Relaxed crystal structures

Fe3B2 (P4/mbm), relaxed in PBEsol:
{"group": "P4/mbm", "cell": {"a": 5.429, "c": 2.836}, "sites": [["Fe", "2a", 0, 0, 0], ["Fe", "4h", 0.1698, 0.6698, 0.5], ["B", "4g", 0.3793, 0.8793, 0]]}

GdMg5Sb4 (P-3m1), relaxed in r2SCAN:
{"group": "P-3m1", "cell": {"a": 4.624, "c": 14.545}, "sites": [["Gd", "1a", 0, 0, 0], ["Mg", "1b", 0, 0, 0.5], ["Mg", "2d", "1/3", "2/3", 0.1873], ["Mg", "2d", "1/3", "2/3", 0.6748], ["Sb", "2d", "1/3", "2/3", 0.3871], ["Sb", "2d", "1/3", "2/3", 0.8771]]}

MnGa2 (P4/mmm), no spin, relaxed in r2SCAN:
{"group": "P4/mmm", "cell": {"a": 2.689, "c": 5.9}, "sites": [["Mn", "1a", 0, 0, 0], ["Ga", "2h", 0.5, 0.5, 0.2853]]}

FeCo8 (I4/mmm), relaxed in r2SCAN:
{"group": "I4/mmm", "cell": {"a": 8.432, "c": 2.809}, "sites": [["Fe", "2a", 0, 0, 0], ["Co", "8h", 0.3339, 0.3339, 0], ["Co", "8i", 0.3339, 0, 0]]}
